Relaxed structures: R-3c Ga2O3(01-12) on C2/c Y2MoO6(010)

3 cells of Ga2O3(01-12) on 1 of Y2MoO6(010), with [01-1-1] along [001]; the film is strained by +3.7% and +0.1% in the plane and −1.7% along its normal. The learned potential PET-MAD placed the film on the substrate, for up to three pairs of terminations. DFT then relaxed up to 6 Å on each side of the interface, with the rest of the substrate held and the rest of the film rigid, and the same atoms of each slab alone.

The interface (60 Ga, 16 Mo, 186 O and 32 Y atoms), relaxed in r2SCAN+rVV10:
294
Lattice="5.3349 0 0 0.2295 15.4876 0 0 0 53.76" pbc="T T F"
O 2.655 1.366 7.389
O 3.098 6.318 7.394
O 5.146 9.162 7.393
O 0.233 14.112 7.391
O 5.03 4.219 7.618
O 3.21 11.257 7.622
Y 4.002 -0.001 8.299
Y 1.408 2.579 8.435
Y 1.492 12.906 8.435
Mo 3.98 5.308 8.526
Mo 4.264 10.169 8.525
Y 1.456 7.74 8.668
O 2.839 4.1 9.297
O 5.406 11.378 9.293
O 5.296 6.224 9.411
O 2.955 9.25 9.416
O 0.094 1.167 9.54
O 2.806 14.321 9.541
O 2.697 6.583 10.01
O 0.216 8.896 10.011
O 2.828 1.614 10.197
O 5.408 13.868 10.197
O 0.17 3.559 10.36
O 2.731 11.927 10.358
Y 1.333 0 11.05
Mo 4.236 2.438 11.005
Mo 3.996 13.052 11.006
Y 1.63 5.154 11.301
Y 1.266 10.335 11.301
Y 4.116 7.745 11.352
O 3.411 3.648 12.022
O 4.821 11.84 12.022
O 4.881 1.24 12.159
O 3.35 14.248 12.161
O 0.159 6.322 12.358
O 2.737 9.167 12.359
O 2.831 6.325 12.779
O 5.401 9.163 12.779
O 2.194 1.238 12.92
O 0.703 14.25 12.92
O 0.738 3.647 13.136
O 2.159 11.84 13.136
Y 1.448 7.744 13.76
Y 4.282 5.131 13.852
Y 3.95 10.356 13.852
Y 4.001 0 14.062
Mo 1.553 2.388 14.131
Mo 1.344 13.099 14.131
O 2.78 3.549 14.826
O 5.452 11.939 14.826
O 0.153 1.635 14.998
O 2.744 13.852 14.998
O 5.384 6.614 15.171
O 2.848 8.874 15.171
O 2.733 1.13 15.475
O 5.499 14.358 15.475
O 2.629 6.108 15.647
O 0.268 9.379 15.647
O 5.337 4.195 15.82
O 2.895 11.293 15.82
Mo 1.23 5.355 16.514
Mo 1.668 10.132 16.514
Y 4.116 7.744 16.584
Y 3.835 2.612 16.794
Y 4.397 12.875 16.794
Y 1.334 0 16.886
O 2.045 4.096 17.509
O 0.852 11.391 17.509
O 0.588 6.506 17.726
O 2.309 8.982 17.726
O 5.286 1.419 17.867
O 2.946 14.069 17.867
O 2.619 1.419 18.269
O 0.278 14.069 18.269
O 3.255 6.506 18.41
O 4.976 8.982 18.41
O 4.712 4.096 18.627
O 3.52 11.391 18.627
Y 4.001 0 19.25
Y 1.167 2.612 19.343
Y 1.73 12.875 19.343
Mo 3.897 5.355 19.622
Y 1.448 7.744 19.552
Mo 4.335 10.132 19.622
O 2.67 4.195 20.316
O 0.227 11.293 20.316
O 5.296 6.108 20.489
O 2.936 9.379 20.489
O 0.066 1.13 20.661
O 2.832 14.358 20.661
O 2.717 6.614 20.965
O 0.18 8.874 20.965
O 2.821 1.635 21.138
O 5.411 13.852 21.138
O 0.113 3.549 21.31
O 2.785 11.939 21.31
Mo 4.22 2.388 22.005
Mo 4.012 13.099 22.005
Y 1.334 0 22.074
Y 1.615 5.131 22.284
Y 1.282 10.356 22.284
Y 4.116 7.744 22.376
O 3.405 3.647 23
O 4.827 11.84 23
O 4.862 1.238 23.216
O 3.37 14.25 23.216
O 2.729 9.152 23.349
O 0.18 6.343 23.362
O 2.844 6.324 23.748
O 5.408 9.168 23.788
O 0.655 14.204 23.943
O 2.226 1.286 23.959
O 2.128 11.85 24.033
O 0.777 3.66 24.14
Y 4.29 5.146 24.827
Y 1.472 7.733 24.791
Y 3.933 10.381 24.771
Mo 1.298 13.015 25.119
Y 4.22 15.478 25.064
Mo 1.594 2.438 25.174
O 5.437 11.804 25.82
O 0.215 1.493 25.887
O 2.838 3.648 25.872
O 2.631 13.983 25.896
O 0.105 6.482 26.168
O 2.889 8.995 26.161
O 2.769 1.259 26.517
O 2.661 6.341 26.549
O 5.411 14.179 26.497
O 2.659 11.58 26.594
O 0.346 3.942 26.802
O 0.388 9.171 26.75
Mo 1.394 5.308 27.383
Mo 1.734 10.225 27.384
Y 1.56 15.404 27.567
Y 4.201 7.757 27.729
Y 3.979 2.611 27.906
Y 4.244 12.86 27.934
O 2.656 4.586 28.467
O 0.674 11.228 28.468
O 3.348 14.734 28.488
O 0.151 1.291 28.572
O 0.427 6.152 28.616
O 2.969 9.716 28.565
O 5.104 8.448 29.777
O 5.412 13.571 29.783
O 2.514 2.386 29.929
O 5.001 3.473 29.932
O 2.564 7.513 29.979
O 2.79 12.607 29.969
Ga 0.585 1.726 30.301
Ga 0.945 11.951 30.317
Ga 3.459 14.5 30.315
Ga 3.214 4.161 30.404
Ga 0.716 6.868 30.39
Ga 3.377 9.241 30.407
O 1.725 0.039 30.948
O 4.431 0.543 31.01
O 1.787 5.222 31.048
O 4.504 5.779 31.032
O 1.921 10.323 31.022
O 4.664 10.85 30.971
Ga 3 1.617 31.712
Ga 0.291 4.217 31.723
Ga 3.29 11.954 31.738
Ga 0.527 14.521 31.714
Ga 3.098 6.798 31.76
Ga 0.445 9.403 31.788
O 1.039 2.421 32.089
O 1.141 7.622 32.143
O 1.265 12.748 32.107
O 3.971 13.745 32.095
O 3.718 3.413 32.162
O 3.875 8.573 32.163
O 2.815 0.851 33.476
O 0.21 4.995 33.504
O 2.89 6.026 33.505
O 0.315 10.18 33.522
O 3.007 11.184 33.479
O 0.383 15.313 33.495
Ga 0.902 1.613 33.833
Ga 1.084 11.963 33.839
Ga 3.785 14.554 33.844
Ga 3.602 4.219 33.877
Ga 0.975 6.769 33.857
Ga 3.688 9.388 33.884
O 4.803 2.641 34.591
O 2.143 3.202 34.595
O 4.884 7.812 34.599
O 2.231 8.376 34.598
O 4.963 12.974 34.582
O 2.317 13.534 34.581
Ga 3.341 1.637 35.313
Ga 0.712 4.239 35.317
Ga 3.417 6.8 35.313
Ga 0.789 9.401 35.317
Ga 3.494 11.963 35.313
Ga 0.865 14.564 35.317
O 1.398 0.864 35.655
O 4.129 5.001 35.656
O 1.474 6.026 35.655
O 4.205 10.163 35.656
O 1.551 11.189 35.655
O 4.282 15.326 35.656
O 3.183 2.421 37.065
O 0.528 3.446 37.064
O 3.26 7.584 37.065
O 0.604 8.609 37.064
O 3.336 12.746 37.065
O 0.681 13.771 37.064
Ga 1.243 1.649 37.407
Ga 3.948 4.209 37.405
Ga 1.319 6.811 37.407
Ga 4.025 9.371 37.405
Ga 1.396 11.974 37.407
Ga 4.101 14.534 37.405
O 2.427 0.07 38.143
O 5.109 0.632 38.145
O 2.504 5.233 38.143
O 5.186 5.794 38.145
O 2.58 10.395 38.143
O 5.262 10.957 38.145
Ga 3.666 1.657 38.885
Ga 1.036 4.219 38.882
Ga 3.743 6.82 38.885
Ga 1.113 9.381 38.882
Ga 3.819 11.982 38.885
Ga 1.189 14.544 38.882
O 1.748 2.42 39.225
O 4.428 3.445 39.224
O 1.824 7.582 39.225
O 4.504 8.608 39.224
O 1.901 12.745 39.225
O 4.581 13.77 39.224
O 3.482 0.865 40.632
O 0.879 5.003 40.634
O 3.558 6.027 40.632
O 0.955 10.165 40.634
O 3.635 11.19 40.632
O 1.032 15.328 40.634
Ga 1.567 1.628 40.973
Ga 4.273 4.23 40.976
Ga 1.644 6.79 40.973
Ga 4.35 9.393 40.976
Ga 1.72 11.953 40.973
Ga 4.426 14.555 40.976
O 0.123 2.651 41.712
O 2.805 3.213 41.713
O 0.199 7.814 41.712
O 2.881 8.376 41.713
O 0.276 12.977 41.712
O 2.958 13.538 41.713
Ga 3.991 1.653 42.441
Ga 1.363 4.229 42.447
Ga 4.068 6.816 42.441
Ga 1.439 9.392 42.447
Ga 4.144 11.978 42.441
Ga 1.516 14.554 42.447
O 2.042 0.844 42.821
O 4.779 5.024 42.819
O 2.119 6.006 42.821
O 4.856 10.186 42.819
O 2.195 11.169 42.821
O 4.933 15.349 42.819
O 3.846 2.465 44.145
O 1.183 3.395 44.143
O 3.923 7.628 44.145
O 1.26 8.558 44.143
O 3.999 12.79 44.145
O 1.336 13.72 44.143
Ga 1.903 1.562 44.603
Ga 4.604 4.29 44.59
Ga 1.979 6.725 44.603
Ga 4.681 9.453 44.59
Ga 2.055 11.887 44.603
Ga 4.757 14.615 44.59
O 2.997 0.008 45.373
O 0.353 0.679 45.389
O 3.073 5.17 45.373
O 0.43 5.842 45.389
O 3.15 10.333 45.373
O 0.506 11.005 45.389
Ga 4.34 1.898 45.921
Ga 1.685 3.991 45.91
Ga 4.417 7.061 45.921
Ga 1.762 9.153 45.91
Ga 4.493 12.223 45.921
Ga 1.838 14.316 45.91
O 5.226 3.496 46.349
O 5.303 8.659 46.349
O 5.379 13.821 46.349
O 2.547 2.374 46.353
O 2.624 7.537 46.353
O 2.7 12.699 46.353

The strained slab of R-3c Ga2O3(01-12) alone (60 Ga and 90 O atoms), relaxed in r2SCAN+rVV10:
150
Lattice="5.3349 0 0 0.2295 15.4876 0 0 0 30.24" pbc="T T F"
O 2.393 2.374 6.94
O 5.071 3.481 6.936
O 2.469 7.536 6.94
O 5.147 8.643 6.936
O 2.546 12.699 6.94
O 5.223 13.805 6.937
Ga 0.598 1.867 7.37
Ga 3.28 3.969 7.36
Ga 0.674 7.029 7.37
Ga 3.356 9.131 7.36
Ga 0.751 12.191 7.37
Ga 3.432 14.294 7.36
O 1.846 0.025 7.884
O 4.541 0.685 7.906
O 1.923 5.187 7.884
O 4.618 5.848 7.907
O 2 10.35 7.884
O 4.694 11.01 7.906
Ga 3.015 1.574 8.683
Ga 0.381 4.297 8.67
Ga 3.091 6.736 8.683
Ga 0.458 9.46 8.671
Ga 3.167 11.898 8.683
Ga 0.534 14.622 8.671
O 1.08 2.466 9.139
O 3.751 3.394 9.137
O 1.156 7.629 9.139
O 3.827 8.556 9.137
O 1.233 12.792 9.139
O 3.904 13.719 9.137
O 2.835 0.838 10.446
O 0.236 5.015 10.446
O 2.911 6 10.446
O 0.312 10.178 10.447
O 2.988 11.162 10.446
O 0.389 15.34 10.447
Ga 0.906 1.632 10.829
Ga 3.611 4.206 10.836
Ga 0.982 6.795 10.829
Ga 3.687 9.368 10.836
Ga 1.059 11.957 10.829
Ga 3.764 14.531 10.836
O 4.804 2.653 11.576
O 2.152 3.199 11.58
O 4.881 7.816 11.576
O 2.228 8.362 11.581
O 4.957 12.979 11.575
O 2.305 13.524 11.58
Ga 3.341 1.633 12.28
Ga 0.713 4.234 12.284
Ga 3.418 6.796 12.28
Ga 0.79 9.397 12.284
Ga 3.495 11.958 12.28
Ga 0.866 14.559 12.284
O 1.398 0.86 12.622
O 4.13 4.997 12.623
O 1.475 6.022 12.622
O 4.206 10.159 12.623
O 1.551 11.185 12.622
O 4.283 15.322 12.623
O 3.184 2.417 14.032
O 0.528 3.442 14.031
O 3.261 7.58 14.032
O 0.605 8.605 14.031
O 3.337 12.742 14.032
O 0.681 13.767 14.031
Ga 1.244 1.645 14.374
Ga 3.949 4.205 14.372
Ga 1.32 6.807 14.374
Ga 4.026 9.367 14.372
Ga 1.397 11.97 14.374
Ga 4.102 14.53 14.372
O 2.428 0.066 15.11
O 5.11 0.628 15.112
O 2.505 5.229 15.11
O 5.187 5.79 15.112
O 2.581 10.391 15.11
O 5.263 10.953 15.112
Ga 1.037 4.215 15.848
Ga 1.113 9.377 15.848
Ga 1.19 14.54 15.848
Ga 3.667 1.653 15.852
Ga 3.744 6.816 15.852
Ga 3.82 11.978 15.852
O 1.749 2.415 16.192
O 4.429 3.441 16.191
O 1.825 7.578 16.192
O 4.505 8.604 16.191
O 1.902 12.74 16.192
O 4.582 13.766 16.191
O 3.482 0.861 17.599
O 0.88 4.998 17.601
O 3.559 6.023 17.599
O 0.956 10.161 17.601
O 3.635 11.186 17.599
O 1.033 15.324 17.601
Ga 1.568 1.624 17.94
Ga 4.274 4.226 17.943
Ga 1.645 6.786 17.94
Ga 4.351 9.389 17.943
Ga 1.721 11.949 17.94
Ga 4.427 14.551 17.943
O 0.124 2.647 18.679
O 2.806 3.209 18.68
O 0.2 7.81 18.679
O 2.882 8.371 18.68
O 0.277 12.972 18.679
O 2.959 13.534 18.68
Ga 3.992 1.649 19.407
Ga 1.363 4.225 19.413
Ga 4.069 6.812 19.407
Ga 1.44 9.387 19.413
Ga 4.145 11.974 19.407
Ga 1.516 14.55 19.413
O 2.043 0.839 19.788
O 4.78 5.02 19.786
O 2.12 6.002 19.788
O 4.857 10.182 19.786
O 2.196 11.165 19.788
O 4.933 15.345 19.786
O 3.847 2.461 21.112
O 1.184 3.391 21.11
O 3.923 7.624 21.112
O 1.26 8.554 21.11
O 4 12.786 21.112
O 1.337 13.716 21.11
Ga 1.903 1.558 21.57
Ga 4.605 4.286 21.557
Ga 1.98 6.721 21.57
Ga 4.682 9.449 21.557
Ga 2.056 11.883 21.57
Ga 4.758 14.611 21.557
O 2.998 0.004 22.34
O 3.074 5.166 22.34
O 3.151 10.329 22.34
O 0.354 0.675 22.356
O 0.43 5.838 22.356
O 0.507 11 22.356
Ga 4.341 1.894 22.888
Ga 1.686 3.987 22.877
Ga 4.417 7.056 22.888
Ga 1.763 9.149 22.877
Ga 4.494 12.219 22.888
Ga 1.839 14.312 22.877
O 2.548 2.37 23.32
O 5.227 3.492 23.316
O 2.625 7.532 23.32
O 5.304 8.655 23.316
O 2.701 12.695 23.32
O 5.38 13.817 23.316

The interface (60 Ga, 16 Mo, 186 O and 32 Y atoms), relaxed in r2SCAN+rVV10:
294
Lattice="5.3349 0 0 0.2295 15.4876 0 0 0 53.76" pbc="T T F"
O 4.602 1.832 7.325
O 2.706 6.643 7.442
O 0.609 14.278 7.449
O 5.028 9.293 7.5
O 4.788 4.743 7.582
O 3.155 11.379 7.691
Y 0.664 2.935 8.292
Y 4.351 0.043 8.386
Mo 3.601 5.619 8.562
Y 1.6 12.899 8.566
Y 1.2 7.891 8.739
Mo 4.153 10.276 8.659
O 2.533 4.261 9.128
O 5.278 11.563 9.371
O 4.951 6.499 9.5
O 2.761 9.375 9.456
O 2.963 14.338 9.588
O 0.271 1.272 9.781
O 2.461 6.679 10.093
O 5.337 9.118 10.098
O 2.972 1.607 10.21
O 5.309 3.725 10.305
O 5.512 13.968 10.261
O 2.746 11.96 10.453
Mo 4.069 13.094 11.015
Y 1.433 0.011 11.143
Mo 4.267 2.417 11.098
Y 1.59 5.123 11.38
Y 4.075 7.745 11.425
Y 1.263 10.387 11.397
O 3.381 3.644 12.068
O 4.848 11.877 12.072
O 3.409 14.244 12.212
O 4.901 1.254 12.3
O 0.148 6.322 12.42
O 2.721 9.179 12.429
O 2.831 6.325 12.842
O 5.401 9.163 12.842
O 2.194 1.238 12.983
O 0.703 14.25 12.983
O 0.738 3.647 13.2
O 2.159 11.84 13.2
Y 1.448 7.744 13.823
Y 4.282 5.131 13.916
Y 3.95 10.356 13.916
Y 4.001 0 14.125
Mo 1.553 2.388 14.195
Mo 1.344 13.099 14.195
O 2.78 3.549 14.889
O 5.452 11.939 14.889
O 0.153 1.635 15.062
O 2.744 13.852 15.062
O 5.384 6.614 15.234
O 2.848 8.874 15.234
O 2.733 1.13 15.539
O 5.499 14.358 15.539
O 2.629 6.108 15.711
O 0.268 9.379 15.711
O 5.337 4.195 15.883
O 2.895 11.293 15.883
Mo 1.23 5.355 16.578
Y 4.116 7.744 16.648
Mo 1.668 10.132 16.578
Y 1.334 0 16.949
Y 3.835 2.612 16.857
Y 4.397 12.875 16.857
O 2.045 4.096 17.573
O 0.852 11.391 17.573
O 0.588 6.506 17.79
O 2.309 8.982 17.79
O 5.286 1.419 17.93
O 2.946 14.069 17.93
O 2.619 1.419 18.332
O 0.278 14.069 18.332
O 3.255 6.506 18.473
O 4.976 8.982 18.473
O 4.712 4.096 18.69
O 3.52 11.391 18.69
Y 4.001 0 19.314
Y 1.167 2.612 19.406
Y 1.73 12.875 19.406
Y 1.448 7.744 19.615
Mo 3.897 5.355 19.685
Mo 4.335 10.132 19.685
O 2.67 4.195 20.379
O 0.227 11.293 20.379
O 5.296 6.108 20.552
O 2.936 9.379 20.552
O 0.066 1.13 20.724
O 2.832 14.358 20.724
O 2.717 6.614 21.029
O 0.18 8.874 21.029
O 2.821 1.635 21.201
O 5.411 13.852 21.201
O 0.113 3.549 21.374
O 2.785 11.939 21.374
Y 1.334 0 22.138
Mo 4.22 2.388 22.068
Mo 4.012 13.099 22.068
Y 1.615 5.131 22.347
Y 1.282 10.356 22.347
Y 4.116 7.744 22.439
O 3.405 3.647 23.063
O 4.827 11.84 23.063
O 4.862 1.238 23.28
O 3.37 14.25 23.28
O 0.18 6.343 23.425
O 2.728 9.152 23.413
O 2.844 6.324 23.811
O 5.408 9.168 23.852
O 2.226 1.286 24.022
O 0.655 14.204 24.007
O 2.128 11.85 24.096
O 0.777 3.66 24.203
Y 3.933 10.381 24.834
Y 4.29 5.146 24.89
Y 1.472 7.733 24.855
Y 4.22 15.478 25.127
Mo 1.594 2.438 25.238
Mo 1.298 13.014 25.183
O 2.838 3.648 25.935
O 5.438 11.803 25.884
O 0.215 1.492 25.95
O 2.631 13.983 25.96
O 0.104 6.482 26.231
O 2.889 8.995 26.225
O 2.769 1.259 26.58
O 2.66 6.341 26.613
O 5.411 14.179 26.561
O 2.659 11.58 26.658
O 0.387 9.17 26.814
O 0.345 3.941 26.866
Mo 1.393 5.308 27.447
Mo 1.733 10.225 27.448
Y 1.56 15.405 27.629
Y 4.2 7.757 27.793
Y 3.978 2.611 27.97
Y 4.243 12.86 27.998
O 2.655 4.586 28.531
O 0.673 11.227 28.531
O 0.149 1.29 28.636
O 2.967 9.715 28.629
O 3.346 14.733 28.553
O 0.425 6.151 28.68
O 5.101 8.447 29.842
O 5.41 13.57 29.848
O 2.511 2.384 29.993
O 4.999 3.471 29.996
O 2.562 7.512 30.043
O 2.787 12.607 30.033
Ga 0.582 1.724 30.365
Ga 0.943 11.95 30.382
Ga 3.456 14.499 30.379
Ga 3.211 4.16 30.468
Ga 0.713 6.867 30.454
Ga 3.375 9.24 30.471
O 1.724 0.039 31.012
O 4.662 10.849 31.037
O 4.427 0.542 31.075
O 1.785 5.221 31.112
O 4.501 5.778 31.096
O 1.919 10.322 31.086
Ga 2.998 1.617 31.776
Ga 0.289 4.216 31.787
Ga 3.096 6.798 31.824
Ga 3.288 11.954 31.802
Ga 0.525 14.52 31.778
Ga 0.442 9.402 31.852
O 1.037 2.421 32.153
O 3.717 3.413 32.226
O 1.139 7.622 32.207
O 3.874 8.572 32.227
O 1.262 12.748 32.171
O 3.97 13.744 32.159
O 2.812 0.849 33.54
O 3.007 11.183 33.543
O 0.209 4.994 33.567
O 2.887 6.025 33.569
O 0.312 10.179 33.586
O 0.382 15.312 33.559
Ga 0.899 1.612 33.897
Ga 3.601 4.218 33.94
Ga 0.973 6.768 33.92
Ga 3.686 9.387 33.947
Ga 1.083 11.962 33.902
Ga 3.783 14.553 33.908
O 4.961 12.972 34.645
O 2.315 13.534 34.645
O 4.801 2.641 34.655
O 2.141 3.202 34.658
O 4.882 7.812 34.662
O 2.229 8.375 34.662
Ga 3.339 1.637 35.377
Ga 0.71 4.237 35.38
Ga 3.415 6.799 35.377
Ga 0.787 9.4 35.38
Ga 3.492 11.962 35.377
Ga 0.863 14.563 35.38
O 1.395 0.863 35.719
O 4.127 5 35.72
O 1.472 6.025 35.719
O 4.203 10.162 35.72
O 1.549 11.188 35.719
O 4.28 15.325 35.72
O 3.181 2.42 37.129
O 0.526 3.445 37.127
O 3.258 7.583 37.129
O 0.602 8.608 37.127
O 3.334 12.745 37.129
O 0.679 13.77 37.127
Ga 1.241 1.648 37.471
Ga 3.946 4.208 37.468
Ga 1.317 6.811 37.471
Ga 4.023 9.37 37.468
Ga 1.394 11.973 37.471
Ga 4.099 14.533 37.468
O 2.425 0.069 38.207
O 5.107 0.631 38.208
O 2.502 5.232 38.207
O 5.184 5.793 38.208
O 2.578 10.394 38.207
O 5.26 10.956 38.208
Ga 3.664 1.656 38.949
Ga 1.034 4.218 38.945
Ga 3.741 6.819 38.949
Ga 1.111 9.38 38.945
Ga 3.817 11.981 38.949
Ga 1.187 14.543 38.945
O 1.746 2.419 39.289
O 4.426 3.444 39.287
O 1.822 7.581 39.289
O 4.502 8.607 39.287
O 1.899 12.744 39.289
O 4.579 13.769 39.287
O 3.479 0.864 40.696
O 0.877 5.002 40.697
O 3.556 6.027 40.696
O 0.953 10.164 40.697
O 3.632 11.189 40.696
O 1.03 15.327 40.697
Ga 1.565 1.627 41.037
Ga 4.271 4.229 41.04
Ga 1.642 6.789 41.037
Ga 4.348 9.392 41.04
Ga 1.718 11.952 41.037
Ga 4.424 14.554 41.04
O 0.121 2.651 41.775
O 2.803 3.212 41.777
O 0.197 7.813 41.775
O 2.879 8.375 41.777
O 0.274 12.976 41.775
O 2.956 13.537 41.777
Ga 3.989 1.652 42.504
Ga 1.361 4.228 42.51
Ga 4.066 6.815 42.504
Ga 1.437 9.391 42.51
Ga 4.142 11.977 42.504
Ga 1.514 14.553 42.51
O 2.04 0.842 42.884
O 4.777 5.023 42.883
O 2.117 6.005 42.884
O 4.854 10.185 42.883
O 2.193 11.168 42.884
O 4.931 15.348 42.883
O 3.844 2.464 44.209
O 1.181 3.394 44.207
O 3.921 7.627 44.209
O 1.257 8.557 44.207
O 3.997 12.79 44.209
O 1.334 13.72 44.207
Ga 1.901 1.561 44.667
Ga 4.602 4.289 44.654
Ga 1.977 6.724 44.667
Ga 4.679 9.452 44.654
Ga 2.054 11.886 44.667
Ga 4.755 14.614 44.654
O 2.995 0.007 45.437
O 3.071 5.169 45.437
O 3.148 10.332 45.437
O 0.351 0.678 45.453
O 0.428 5.841 45.453
O 0.504 11.004 45.453
Ga 4.338 1.897 45.985
Ga 1.683 3.99 45.973
Ga 4.415 7.06 45.985
Ga 1.76 9.152 45.973
Ga 4.491 12.222 45.985
Ga 1.836 14.315 45.973
O 2.545 2.373 46.417
O 5.224 3.495 46.413
O 2.622 7.536 46.417
O 5.301 8.658 46.413
O 2.698 12.698 46.417
O 5.377 13.82 46.413
